Relaxed structures: P6322 BaAl2O4(0001) on F-43m CdTe(110)

5 cells of BaAl2O4(0001) on 4 of CdTe(110), with [1-100] along [1-10]; the film is strained by +2.8% and +0.7% in the plane and −0.8% along its normal. The learned potential PET-MAD placed the film on the substrate, for up to three pairs of terminations. DFT then relaxed up to 6 Å on each side of the interface, with the rest of the substrate held and the rest of the film rigid, and the same atoms of each slab alone.

The interface (50 Al, 25 Ba, 40 Cd, 100 O and 40 Te atoms), relaxed in r2SCAN+rVV10:
255
Lattice="-9.2304 0 0 -4.6152 -13.0538 0 0 0 57.6" pbc="T T F"
Te -9.233 -8.013 7.145
Te -4.618 -8.013 7.145
Te -9.233 -1.486 7.145
Te -4.618 -1.486 7.145
Cd -11.542 -9.321 7.951
Cd -6.927 -9.321 7.951
Cd -6.927 -2.794 7.951
Cd -2.311 -2.794 7.951
Cd -9.232 -6.595 9.565
Cd -4.616 -6.595 9.565
Cd -9.232 -0.068 9.565
Cd -4.616 -0.068 9.565
Te -11.541 -11.475 9.693
Te -6.926 -11.475 9.693
Te -6.926 -4.948 9.693
Te -2.31 -4.948 9.693
Cd -11.538 -9.79 11.955
Cd -6.923 -9.79 11.955
Te -9.23 -8.159 11.955
Te -4.615 -8.159 11.955
Cd -6.923 -3.264 11.955
Cd -2.308 -3.264 11.955
Te -9.23 -1.632 11.955
Te -4.615 -1.632 11.955
Te -11.538 -11.422 14.263
Te -6.923 -11.422 14.263
Cd -9.23 -6.527 14.263
Cd -4.615 -6.527 14.263
Te -6.923 -4.895 14.263
Te -2.308 -4.895 14.263
Cd -4.615 0 14.263
Cd 0 0 14.263
Cd -11.538 -9.79 16.57
Cd -6.923 -9.79 16.57
Te -9.23 -8.159 16.57
Te -4.615 -8.159 16.57
Cd -6.923 -3.264 16.57
Cd -2.308 -3.264 16.57
Te -9.23 -1.632 16.57
Te -4.615 -1.632 16.57
Te -11.538 -11.422 18.878
Te -6.923 -11.422 18.878
Cd -9.23 -6.527 18.878
Cd -4.615 -6.527 18.878
Te -6.923 -4.895 18.878
Te -2.308 -4.895 18.878
Cd -4.615 0 18.878
Cd 0 0 18.878
Cd -11.538 -9.79 21.186
Cd -6.923 -9.79 21.186
Te -9.23 -8.159 21.186
Te -4.615 -8.159 21.186
Cd -6.923 -3.264 21.186
Cd -2.308 -3.264 21.186
Te -9.23 -1.632 21.186
Te -4.615 -1.632 21.186
Te -11.538 -11.422 23.493
Te -6.923 -11.422 23.493
Cd -9.23 -6.527 23.493
Cd -4.615 -6.527 23.493
Te -6.923 -4.895 23.493
Te -2.308 -4.895 23.493
Cd -4.615 0 23.493
Cd 0 0 23.493
Cd -7.086 -3.026 25.458
Cd -11.577 -9.579 25.675
Cd -2.141 -3.062 25.656
Te -4.627 -1.753 25.65
Cd -6.988 -9.91 25.9
Te -9.154 -8.092 25.933
Te -4.769 -8.113 25.924
Te -9.197 -1.385 25.938
Te -6.949 -12.112 27.709
Te -2.273 -4.972 27.753
Te -11.496 -11.328 27.893
Cd -4.796 -6.107 27.945
Te -6.927 -4.252 27.964
Cd -4.878 -0.242 27.977
Cd -8.998 -6.156 28.075
Cd -13.536 -13.002 28.763
O -5.582 -1.138 29.971
Al -6.803 -2.401 30.085
O -8.435 -6.974 30.181
O -5.56 -6.395 30.184
O -8.393 -1.658 30.218
Al -6.862 -12.751 30.331
Al -6.821 -7.55 30.286
Al -11.405 -10.252 30.358
Al -2.18 -4.954 30.41
O -5.353 -11.914 30.633
O -3.681 -9.47 30.654
O -10.032 -9.291 30.691
O -1.989 -1.37 30.672
O -6.541 -9.134 30.769
O -9.982 -4.08 30.796
O -11.267 -6.613 30.866
O -3.675 -4.262 30.914
O -8.335 -12.158 30.975
Al -9.831 -2.368 31.026
Al -5.179 -10.217 31.083
Al -9.871 -7.623 31.058
Al -9.919 -12.869 31.156
O -11.266 -11.771 31.174
Al -5.251 -4.921 31.174
O -6.467 -3.65 31.221
O -5.202 -10.318 32.815
Ba -8.261 -10.182 32.778
Ba -3.673 -7.713 32.821
O -9.504 -7.606 32.772
O -5.297 -5.508 32.803
Ba -3.588 -2.397 32.828
O -9.63 -2.325 32.776
O -5.288 -0.363 32.803
Ba -12.919 -12.883 32.912
Ba -8.3 -4.972 32.872
Al -9.822 -12.973 34.508
Al -5.207 -10.324 34.543
Al -9.789 -7.702 34.51
Al -5.208 -5.134 34.521
Al -9.801 -2.476 34.517
O -6.625 -11.252 35
O -9.935 -11.25 35.002
O -12.897 -11.062 35.002
O -11.24 -8.641 35
O -5.319 -8.639 35.002
O -8.282 -8.451 35.002
O -9.935 -6.028 35.002
O -6.625 -6.03 35
O -3.667 -5.841 35.002
O -5.32 -3.417 35.002
O -2.009 -3.419 35
O -8.282 -3.23 35.002
O -6.625 -0.808 35
O -0.704 -0.807 35.002
O -3.667 -0.619 35.002
Al -6.746 -12.941 35.467
Al -11.361 -10.33 35.467
Al -6.746 -7.719 35.467
Al -2.131 -5.109 35.467
Al -6.746 -2.498 35.467
Ba -12.906 -12.943 37.2
O -6.761 -12.945 37.202
O -11.376 -10.334 37.202
Ba -8.291 -10.332 37.2
O -6.761 -7.724 37.202
Ba -3.676 -7.721 37.2
Ba -8.291 -5.11 37.2
O -2.146 -5.113 37.202
O -6.761 -2.502 37.202
Ba -3.676 -2.5 37.2
Al -6.745 -12.947 38.936
Al -11.361 -10.336 38.936
Al -6.746 -7.725 38.936
Al -2.13 -5.114 38.936
Al -6.745 -2.504 38.936
O -8.278 -12.214 39.405
O -11.239 -12.026 39.403
O -5.32 -12.025 39.399
O -3.663 -9.603 39.405
O -9.936 -9.414 39.399
O -6.624 -9.415 39.403
O -8.278 -6.992 39.405
O -11.239 -6.804 39.403
O -5.32 -6.803 39.399
O -3.663 -4.381 39.405
O -9.936 -4.193 39.399
O -6.624 -4.194 39.403
O -8.278 -1.771 39.405
O -5.32 -1.582 39.399
O -2.009 -1.583 39.403
Al -9.813 -12.946 39.867
Al -5.198 -10.336 39.867
Al -9.813 -7.725 39.867
Al -5.198 -5.114 39.867
Al -9.813 -2.503 39.867
Ba -12.881 -12.944 41.602
O -9.803 -12.944 41.602
Ba -8.266 -10.333 41.602
O -5.188 -10.333 41.602
O -9.803 -7.722 41.602
Ba -3.65 -7.722 41.602
Ba -8.266 -5.112 41.602
O -5.188 -5.112 41.602
O -9.803 -2.501 41.602
Ba -3.651 -2.501 41.602
Al -9.816 -12.94 43.336
Al -5.201 -10.329 43.336
Al -9.816 -7.719 43.336
Al -5.201 -5.108 43.336
Al -9.816 -2.497 43.336
O -6.625 -11.252 43.8
O -9.935 -11.25 43.803
O -12.897 -11.062 43.802
O -11.24 -8.641 43.8
O -5.319 -8.639 43.803
O -8.282 -8.451 43.802
O -9.935 -6.028 43.803
O -6.625 -6.03 43.8
O -3.667 -5.841 43.802
O -5.32 -3.417 43.803
O -2.009 -3.419 43.8
O -8.282 -3.23 43.802
O -6.625 -0.808 43.8
O -0.704 -0.807 43.803
O -3.667 -0.619 43.802
Al -6.746 -12.941 44.267
Al -11.361 -10.33 44.267
Al -6.746 -7.719 44.267
Al -2.131 -5.109 44.267
Al -6.746 -2.498 44.267
Ba -12.983 -12.991 45.975
O -6.678 -12.92 46.005
Ba -8.368 -10.38 45.975
O -11.293 -10.309 46.005
Ba -3.753 -7.769 45.975
O -6.678 -7.698 46.005
Ba -8.368 -5.158 45.975
O -2.063 -5.087 46.005
O -6.678 -2.477 46.005
Ba -3.753 -2.548 45.975
Al -6.892 -13.011 47.73
Al -11.507 -10.4 47.73
Al -6.892 -7.789 47.73
Al -2.277 -5.178 47.73
Al -6.892 -2.567 47.73
O -8.493 -12.317 48.006
O -3.878 -9.707 48.006
O -8.493 -7.096 48.006
O -3.878 -4.485 48.006
O -8.493 -1.874 48.006
O -11.428 -12.113 48.154
O -6.813 -9.503 48.154
O -11.428 -6.892 48.154
O -6.813 -4.281 48.154
O -2.198 -1.67 48.154
O -5.574 -12.085 48.443
O -10.189 -9.474 48.443
O -5.574 -6.864 48.443
O -10.189 -4.253 48.443
O -5.574 -1.642 48.443
Al -9.976 -12.959 48.764
Al -5.361 -10.348 48.764
Al -9.976 -7.737 48.764
Al -5.361 -5.127 48.764
Al -9.976 -2.516 48.764
Ba -8.464 -10.472 50.209
Ba -3.849 -7.861 50.209
Ba -8.464 -5.25 50.209
Ba -3.849 -2.64 50.209
Ba -8.464 -0.029 50.209
O -9.788 -12.66 50.459
O -5.173 -10.049 50.459
O -9.788 -7.438 50.459
O -5.173 -4.828 50.459
O -9.788 -2.217 50.459

The strained slab of P6322 BaAl2O4(0001) alone (50 Al, 25 Ba and 100 O atoms), relaxed in r2SCAN+rVV10:
175
Lattice="-9.2304 0 0 -4.6152 -13.0538 0 0 0 33.6" pbc="T T F"
Al -6.729 -12.991 6.807
Al -11.344 -10.38 6.806
Al -6.729 -7.769 6.806
Al -2.114 -5.158 6.806
Al -6.729 -2.547 6.808
O -11.197 -12.052 6.942
O -6.583 -9.441 6.945
O -11.198 -6.83 6.945
O -6.583 -4.219 6.947
O -1.967 -1.609 6.944
O -8.249 -12.292 7.004
O -5.342 -12.059 7.038
O -3.634 -9.681 7.001
O -9.958 -9.449 7.038
O -8.25 -7.07 7.001
O -5.343 -6.838 7.037
O -3.635 -4.459 7
O -9.958 -4.227 7.038
O -8.249 -1.848 7.002
O -5.342 -1.616 7.038
Al -9.8 -12.976 7.411
Al -5.184 -10.365 7.411
Al -9.8 -7.755 7.411
Al -5.184 -5.144 7.411
Al -9.799 -2.533 7.411
Ba -12.868 -12.967 9.143
Ba -8.254 -10.356 9.143
Ba -3.639 -7.745 9.143
Ba -8.254 -5.135 9.143
Ba -3.637 -2.525 9.142
O -9.81 -12.919 9.154
O -5.191 -10.309 9.154
O -9.806 -7.698 9.154
O -5.189 -5.089 9.154
O -9.808 -2.477 9.154
Al -9.811 -12.937 10.888
Al -5.196 -10.326 10.888
Al -9.811 -7.715 10.888
Al -5.195 -5.104 10.888
Al -9.811 -2.494 10.888
O -9.93 -11.246 11.356
O -6.62 -11.248 11.353
O -12.893 -11.059 11.355
O -11.236 -8.637 11.353
O -5.315 -8.635 11.356
O -8.278 -8.448 11.355
O -9.93 -6.025 11.356
O -6.62 -6.027 11.353
O -3.662 -5.837 11.355
O -5.315 -3.414 11.356
O -2.005 -3.416 11.353
O -8.278 -3.226 11.355
O -6.62 -0.805 11.353
O -0.7 -0.803 11.356
O -3.662 -0.616 11.355
Al -6.742 -12.937 11.82
Al -11.357 -10.327 11.82
Al -6.742 -7.716 11.82
Al -2.127 -5.105 11.82
Al -6.742 -2.494 11.82
Ba -12.902 -12.939 13.553
O -6.756 -12.942 13.555
O -11.372 -10.331 13.555
Ba -8.287 -10.328 13.553
O -6.757 -7.72 13.555
Ba -3.672 -7.718 13.553
Ba -8.287 -5.107 13.553
O -2.141 -5.109 13.555
O -6.757 -2.498 13.555
Ba -3.672 -2.496 13.553
Al -6.741 -12.943 15.289
Al -11.356 -10.333 15.289
Al -6.741 -7.722 15.289
Al -2.126 -5.111 15.289
Al -6.741 -2.5 15.289
O -8.273 -12.21 15.758
O -11.235 -12.023 15.756
O -5.316 -12.021 15.752
O -3.658 -9.6 15.758
O -9.931 -9.411 15.752
O -6.62 -9.412 15.756
O -8.273 -6.989 15.758
O -11.235 -6.801 15.756
O -5.316 -6.8 15.752
O -3.658 -4.378 15.758
O -9.931 -4.189 15.752
O -6.62 -4.19 15.756
O -8.273 -1.767 15.758
O -5.316 -1.578 15.752
O -2.005 -1.58 15.756
Al -9.809 -12.943 16.22
Al -5.194 -10.332 16.22
Al -9.809 -7.721 16.22
Al -5.194 -5.111 16.22
Al -9.809 -2.5 16.22
Ba -12.877 -12.941 17.955
O -9.799 -12.94 17.955
Ba -8.261 -10.33 17.955
O -5.184 -10.33 17.955
O -9.799 -7.719 17.955
Ba -3.646 -7.719 17.955
Ba -8.261 -5.108 17.955
O -5.184 -5.108 17.955
O -9.799 -2.497 17.955
Ba -3.646 -2.497 17.955
Al -9.812 -12.937 19.689
Al -5.196 -10.326 19.689
Al -9.812 -7.715 19.689
Al -5.196 -5.104 19.689
Al -9.812 -2.493 19.689
O -9.93 -11.246 20.156
O -6.62 -11.248 20.153
O -12.893 -11.059 20.155
O -11.236 -8.637 20.153
O -5.315 -8.635 20.156
O -8.278 -8.448 20.155
O -9.93 -6.025 20.156
O -6.62 -6.027 20.153
O -3.662 -5.837 20.155
O -5.315 -3.414 20.156
O -2.005 -3.416 20.153
O -8.278 -3.226 20.155
O -6.62 -0.805 20.153
O -0.7 -0.803 20.156
O -3.662 -0.616 20.155
Al -6.742 -12.937 20.62
Al -11.357 -10.327 20.62
Al -6.742 -7.716 20.62
Al -2.127 -5.105 20.62
Al -6.742 -2.494 20.62
Ba -12.979 -12.987 22.328
Ba -8.364 -10.376 22.328
Ba -3.749 -7.766 22.328
Ba -8.364 -5.155 22.328
Ba -3.749 -2.544 22.328
O -6.673 -12.916 22.358
O -11.289 -10.305 22.358
O -6.673 -7.695 22.358
O -2.058 -5.084 22.358
O -6.673 -2.473 22.358
Al -6.888 -13.007 24.083
Al -11.503 -10.396 24.083
Al -6.888 -7.786 24.083
Al -2.272 -5.175 24.083
Al -6.888 -2.564 24.083
O -8.489 -12.314 24.359
O -3.873 -9.703 24.359
O -8.489 -7.092 24.359
O -3.873 -4.481 24.359
O -8.489 -1.871 24.359
O -11.424 -12.11 24.507
O -6.809 -9.499 24.507
O -11.424 -6.888 24.507
O -6.809 -4.278 24.507
O -2.193 -1.667 24.507
O -5.569 -12.082 24.796
O -10.185 -9.471 24.796
O -5.569 -6.86 24.796
O -10.185 -4.249 24.796
O -5.569 -1.638 24.796
Al -9.972 -12.955 25.117
Al -5.357 -10.345 25.117
Al -9.972 -7.734 25.117
Al -5.357 -5.123 25.117
Al -9.972 -2.512 25.117
Ba -8.46 -10.469 26.562
Ba -3.845 -7.858 26.562
Ba -8.46 -5.247 26.562
Ba -3.845 -2.636 26.562
Ba -8.46 -0.025 26.562
O -9.783 -12.656 26.813
O -5.168 -10.046 26.813
O -9.783 -7.435 26.813
O -5.168 -4.824 26.813
O -9.783 -2.213 26.813

The interface (50 Al, 25 Ba, 40 Cd, 100 O and 40 Te atoms), relaxed in r2SCAN+rVV10:
255
Lattice="-9.2304 0 0 -4.6152 -13.0538 0 0 0 57.6" pbc="T T F"
Te -9.233 -8.013 7.109
Te -4.618 -8.013 7.109
Te -9.233 -1.486 7.109
Te -4.618 -1.486 7.109
Cd -11.542 -9.321 7.916
Cd -6.927 -9.321 7.916
Cd -6.927 -2.794 7.916
Cd -2.311 -2.794 7.916
Cd -9.232 -6.595 9.529
Cd -4.616 -6.595 9.529
Cd -9.232 -0.068 9.529
Cd -4.616 -0.068 9.529
Te -11.541 -11.475 9.658
Te -6.926 -11.475 9.658
Te -6.926 -4.948 9.658
Te -2.31 -4.948 9.658
Cd -11.538 -9.79 11.92
Cd -6.923 -9.79 11.92
Te -9.23 -8.159 11.92
Te -4.615 -8.159 11.92
Cd -6.923 -3.264 11.92
Cd -2.308 -3.264 11.92
Te -9.23 -1.632 11.92
Te -4.615 -1.632 11.92
Te -11.538 -11.422 14.228
Te -6.923 -11.422 14.228
Cd -9.23 -6.527 14.228
Cd -4.615 -6.527 14.228
Te -6.923 -4.895 14.228
Te -2.308 -4.895 14.228
Cd -4.615 0 14.228
Cd 0 0 14.228
Cd -11.538 -9.79 16.535
Cd -6.923 -9.79 16.535
Te -9.23 -8.159 16.535
Te -4.615 -8.159 16.535
Cd -6.923 -3.264 16.535
Cd -2.308 -3.264 16.535
Te -9.23 -1.632 16.535
Te -4.615 -1.632 16.535
Te -11.538 -11.422 18.843
Te -6.923 -11.422 18.843
Cd -9.23 -6.527 18.843
Cd -4.615 -6.527 18.843
Te -6.923 -4.895 18.843
Te -2.308 -4.895 18.843
Cd -4.615 0 18.843
Cd 0 0 18.843
Cd -11.538 -9.79 21.15
Cd -6.923 -9.79 21.15
Te -9.23 -8.159 21.15
Te -4.615 -8.159 21.15
Cd -6.923 -3.264 21.15
Cd -2.308 -3.264 21.15
Te -9.23 -1.632 21.15
Te -4.615 -1.632 21.15
Te -11.538 -11.422 23.458
Te -6.923 -11.422 23.458
Cd -9.23 -6.527 23.458
Cd -4.615 -6.527 23.458
Te -6.923 -4.895 23.458
Te -2.308 -4.895 23.458
Cd -4.615 0 23.458
Cd 0 0 23.458
Cd -11.371 -9.615 25.591
Cd -7.014 -3.102 25.587
Cd -7.018 -9.666 25.692
Te -4.574 -8.229 25.735
Te -4.599 -1.689 25.692
Cd -2.261 -3.379 25.836
Te -9.282 -1.559 25.932
Te -9.2 -7.92 25.965
Cd -9.422 -12.459 27.191
Te -6.527 -5.043 27.535
Te -6.943 -11.514 27.857
Te -11.581 -11.001 28.088
Cd -13.713 -12.853 28.23
Cd -4.453 -6.988 28.237
Te -2.508 -4.825 28.245
Cd -9.068 -5.47 28.325
O -4.523 -7.657 30.283
O -8.97 -0.356 30.33
O -8.881 -5.62 30.5
Ba -10.589 -7.886 30.62
O -4.432 -2.076 30.645
O -8.94 -9.81 30.703
Ba -1.822 -2.276 30.698
Ba -6.036 -0.012 30.731
Ba -6.404 -9.953 30.776
Ba -6.174 -4.96 30.833
Al -13.816 -12.982 32.026
Al -4.568 -7.669 32.05
Al -9.219 -5.194 32.161
O -6.196 -12.285 32.325
Al -4.592 -2.392 32.341
Al -9.193 -10.247 32.359
O -6.209 -7.097 32.444
O -10.771 -4.389 32.466
O -12.478 -11.98 32.621
O -4.463 -9.331 32.643
O -9.103 -11.99 32.72
O -3.242 -6.734 32.71
O -7.887 -4.152 32.723
O -10.776 -9.585 32.767
O -4.485 -4.109 32.764
O -6.192 -1.756 32.761
O -9.162 -1.516 32.817
O -9.151 -6.798 32.928
Al -3.032 -5.044 33.145
O -3.222 -1.552 33.065
Al -7.624 -12.856 33.195
Al -12.326 -10.305 33.154
O -7.847 -9.431 33.17
Al -7.74 -2.465 33.209
Al -7.657 -7.677 33.272
Ba -10.748 -12.854 34.904
O -7.435 -12.665 34.917
O -12.293 -10.301 34.91
Ba -10.782 -7.632 34.894
O -2.903 -5.004 34.898
O -7.621 -2.446 34.937
Ba -6.039 -10.211 35.016
O -7.353 -7.441 34.954
Ba -6.089 -5.005 34.989
Ba -1.443 -2.401 34.963
Al -7.591 -12.821 36.659
Al -12.206 -10.21 36.659
Al -7.591 -7.6 36.659
Al -2.976 -4.989 36.659
Al -7.591 -2.378 36.659
O -7.71 -11.131 37.125
O -4.4 -11.133 37.123
O -10.672 -10.943 37.124
O -9.015 -8.522 37.123
O -3.095 -8.52 37.125
O -6.057 -8.332 37.124
O -7.71 -5.909 37.125
O -4.4 -5.911 37.123
O -10.672 -5.722 37.124
O -9.015 -3.3 37.123
O -3.095 -3.298 37.125
O -6.057 -3.111 37.124
O -7.71 -0.688 37.125
O -4.4 -0.69 37.123
O -1.442 -0.5 37.124
Al -13.752 -12.822 37.59
Al -9.137 -10.211 37.59
Al -4.521 -7.6 37.59
Al -9.137 -4.99 37.59
Al -4.521 -2.379 37.59
Ba -10.682 -12.824 39.323
O -4.536 -12.826 39.324
O -9.151 -10.215 39.324
Ba -6.066 -10.213 39.323
Ba -10.682 -7.602 39.323
O -4.536 -7.605 39.324
O -9.151 -4.994 39.324
Ba -6.066 -4.991 39.323
O -4.536 -2.383 39.324
Ba -1.451 -2.381 39.323
Al -13.751 -12.828 41.059
Al -9.136 -10.217 41.059
Al -4.521 -7.606 41.059
Al -9.136 -4.996 41.059
Al -4.521 -2.385 41.059
O -6.053 -12.095 41.528
O -12.326 -11.906 41.522
O -9.014 -11.907 41.526
O -10.668 -9.484 41.528
O -7.711 -9.295 41.522
O -4.399 -9.296 41.526
O -6.053 -6.873 41.528
O -9.014 -6.686 41.526
O -3.096 -6.684 41.522
O -10.668 -4.263 41.528
O -7.711 -4.074 41.522
O -4.399 -4.075 41.526
O -6.053 -1.652 41.528
O -9.014 -1.464 41.526
O -3.096 -1.463 41.522
Al -7.588 -12.827 41.99
Al -12.204 -10.217 41.99
Al -7.588 -7.606 41.99
Al -2.973 -4.995 41.99
Al -7.588 -2.384 41.99
Ba -10.656 -12.825 43.724
O -7.579 -12.825 43.724
O -12.194 -10.214 43.724
Ba -6.041 -10.214 43.724
Ba -10.656 -7.604 43.724
O -7.579 -7.603 43.724
Ba -6.041 -4.993 43.724
O -2.963 -4.993 43.724
O -7.579 -2.382 43.724
Ba -1.426 -2.382 43.724
Al -7.591 -12.821 45.459
Al -12.206 -10.21 45.459
Al -7.591 -7.6 45.459
Al -2.976 -4.989 45.459
Al -7.591 -2.378 45.459
O -7.71 -11.131 45.925
O -4.4 -11.133 45.923
O -10.672 -10.943 45.925
O -9.015 -8.522 45.923
O -3.095 -8.52 45.925
O -6.057 -8.332 45.925
O -7.71 -5.909 45.925
O -4.4 -5.911 45.923
O -10.672 -5.722 45.925
O -9.015 -3.3 45.923
O -3.095 -3.298 45.925
O -6.057 -3.111 45.925
O -7.71 -0.688 45.925
O -4.4 -0.69 45.923
O -1.442 -0.5 45.925
Al -13.752 -12.822 46.39
Al -9.137 -10.211 46.39
Al -4.521 -7.6 46.39
Al -9.137 -4.99 46.39
Al -4.521 -2.379 46.39
Ba -10.684 -12.825 48.149
O -4.538 -12.827 48.123
O -9.153 -10.216 48.123
Ba -6.069 -10.215 48.149
Ba -10.684 -7.604 48.149
O -4.538 -7.605 48.123
O -9.153 -4.995 48.123
Ba -6.069 -4.993 48.149
O -4.538 -2.384 48.123
Ba -1.454 -2.382 48.149
Al -13.755 -12.832 49.867
Al -9.14 -10.221 49.867
Al -4.525 -7.61 49.867
Al -9.14 -4.999 49.867
Al -4.525 -2.389 49.867
O -6.066 -12.134 50.284
O -12.353 -11.89 50.286
O -8.977 -11.9 50.29
O -10.681 -9.523 50.284
O -7.738 -9.279 50.286
O -4.362 -9.289 50.29
O -6.066 -6.912 50.284
O -8.977 -6.678 50.29
O -3.123 -6.668 50.286
O -10.681 -4.301 50.284
O -7.738 -4.057 50.286
O -4.362 -4.067 50.29
O -6.066 -1.69 50.284
O -8.977 -1.456 50.29
O -3.123 -1.446 50.286
Al -7.587 -12.833 50.49
Al -12.202 -10.223 50.49
Al -7.587 -7.612 50.49
Al -2.972 -5.001 50.49
Al -7.587 -2.39 50.49

The strained slab of P6322 BaAl2O4(0001) alone (50 Al, 25 Ba and 100 O atoms), relaxed in r2SCAN+rVV10:
175
Lattice="-9.2304 0 0 -4.6152 -13.0538 0 0 0 33.6" pbc="T T F"
O -4.724 -12.789 6.786
O -9.642 -10.251 6.808
O -4.242 -8.09 6.827
O -8.88 -4.43 6.812
O -4.973 -2.323 6.801
Ba -10.832 -7.881 7.015
Ba -6.205 -4.635 7.023
Ba -1.196 -2.287 6.995
Ba -10.651 -12.782 7.055
Ba -5.786 -10.233 7.106
Al -13.744 -12.796 8.508
Al -9.188 -10.195 8.488
Al -4.486 -7.622 8.494
Al -9.075 -4.889 8.485
Al -4.526 -2.31 8.484
O -12.321 -11.821 8.921
O -7.728 -9.251 8.866
O -6.038 -6.856 8.892
O -8.971 -6.618 8.879
O -3.05 -1.392 8.859
O -8.966 -11.86 9.039
O -3.097 -6.632 8.98
O -10.626 -4.225 9.048
O -4.347 -3.994 9.023
O -8.924 -1.429 9.005
O -5.987 -12.057 9.183
O -10.644 -9.417 9.214
O -7.64 -4.065 9.2
O -5.976 -1.583 9.236
O -4.412 -9.228 9.276
Al -7.578 -7.573 9.415
Al -7.56 -12.809 9.508
Al -2.946 -4.952 9.488
Al -12.194 -10.193 9.574
Al -7.53 -2.342 9.573
O -7.612 -12.907 11.246
O -7.58 -7.587 11.196
Ba -10.624 -7.542 11.24
Ba -6.003 -4.998 11.237
O -2.952 -5.003 11.239
Ba -10.633 -12.804 11.308
O -12.189 -10.362 11.28
Ba -6.02 -10.206 11.286
Ba -1.387 -2.368 11.268
O -7.662 -2.313 11.281
Al -7.59 -12.821 12.987
Al -12.205 -10.211 12.987
Al -7.59 -7.6 12.987
Al -2.975 -4.989 12.987
Al -7.59 -2.378 12.987
O -7.709 -11.131 13.454
O -4.399 -11.133 13.451
O -10.671 -10.943 13.453
O -9.014 -8.522 13.451
O -3.094 -8.52 13.454
O -6.056 -8.333 13.453
O -7.709 -5.909 13.454
O -4.399 -5.911 13.451
O -10.671 -5.722 13.453
O -9.014 -3.3 13.451
O -3.094 -3.299 13.454
O -6.056 -3.111 13.453
O -7.709 -0.688 13.454
O -4.399 -0.69 13.451
O -1.441 -0.5 13.453
Al -13.751 -12.822 13.918
Al -9.136 -10.211 13.918
Al -4.52 -7.601 13.918
Al -9.136 -4.99 13.918
Al -4.52 -2.379 13.918
Ba -10.68 -12.824 15.651
O -4.535 -12.826 15.652
O -9.15 -10.216 15.652
Ba -6.065 -10.213 15.651
Ba -10.68 -7.602 15.651
O -4.535 -7.605 15.652
O -9.15 -4.994 15.652
Ba -6.065 -4.992 15.651
O -4.535 -2.383 15.652
Ba -1.45 -2.381 15.651
Al -13.75 -12.828 17.387
Al -9.135 -10.217 17.387
Al -4.519 -7.606 17.387
Al -9.135 -4.996 17.387
Al -4.519 -2.385 17.387
O -6.052 -12.095 17.856
O -12.325 -11.906 17.85
O -9.013 -11.907 17.854
O -10.667 -9.484 17.856
O -7.71 -9.295 17.85
O -4.398 -9.296 17.854
O -6.052 -6.873 17.856
O -9.013 -6.686 17.854
O -3.094 -6.685 17.85
O -10.667 -4.263 17.856
O -7.71 -4.074 17.85
O -4.398 -4.075 17.854
O -6.052 -1.652 17.856
O -9.013 -1.464 17.854
O -3.094 -1.463 17.85
Al -7.587 -12.828 18.318
Al -12.202 -10.217 18.318
Al -7.587 -7.606 18.318
Al -2.972 -4.995 18.318
Al -7.587 -2.385 18.318
Ba -10.655 -12.825 20.053
O -7.577 -12.825 20.052
O -12.193 -10.214 20.052
Ba -6.04 -10.214 20.053
Ba -10.655 -7.604 20.053
O -7.577 -7.604 20.052
Ba -6.04 -4.993 20.053
O -2.962 -4.993 20.052
O -7.577 -2.382 20.052
Ba -1.425 -2.382 20.053
Al -7.59 -12.821 21.787
Al -12.205 -10.211 21.787
Al -7.59 -7.6 21.787
Al -2.975 -4.989 21.787
Al -7.59 -2.378 21.787
O -7.709 -11.131 22.254
O -4.399 -11.133 22.251
O -10.671 -10.943 22.253
O -9.014 -8.522 22.251
O -3.094 -8.52 22.254
O -6.056 -8.333 22.253
O -7.709 -5.909 22.254
O -4.399 -5.911 22.251
O -10.671 -5.722 22.253
O -9.014 -3.3 22.251
O -3.094 -3.299 22.254
O -6.056 -3.111 22.253
O -7.709 -0.688 22.254
O -4.399 -0.69 22.251
O -1.441 -0.5 22.253
Al -13.751 -12.822 22.718
Al -9.136 -10.211 22.718
Al -4.52 -7.601 22.718
Al -9.136 -4.99 22.718
Al -4.52 -2.379 22.718
Ba -10.683 -12.825 24.477
O -4.537 -12.827 24.451
O -9.152 -10.216 24.451
Ba -6.068 -10.215 24.477
Ba -10.683 -7.604 24.477
O -4.537 -7.606 24.451
O -9.152 -4.995 24.451
Ba -6.068 -4.993 24.477
O -4.537 -2.384 24.451
Ba -1.453 -2.382 24.477
Al -13.754 -12.832 26.195
Al -9.139 -10.221 26.195
Al -4.523 -7.61 26.195
Al -9.139 -4.999 26.195
Al -4.523 -2.389 26.195
O -6.065 -12.134 26.612
O -12.352 -11.89 26.614
O -8.976 -11.9 26.618
O -10.68 -9.523 26.612
O -7.737 -9.279 26.614
O -4.361 -9.289 26.618
O -6.065 -6.912 26.612
O -8.976 -6.678 26.618
O -3.121 -6.668 26.614
O -10.68 -4.301 26.612
O -7.737 -4.057 26.614
O -4.361 -4.067 26.618
O -6.065 -1.691 26.612
O -8.976 -1.457 26.618
O -3.121 -1.447 26.614
Al -7.586 -12.833 26.819
Al -12.201 -10.223 26.819
Al -7.586 -7.612 26.819
Al -2.971 -5.001 26.819
Al -7.586 -2.39 26.819
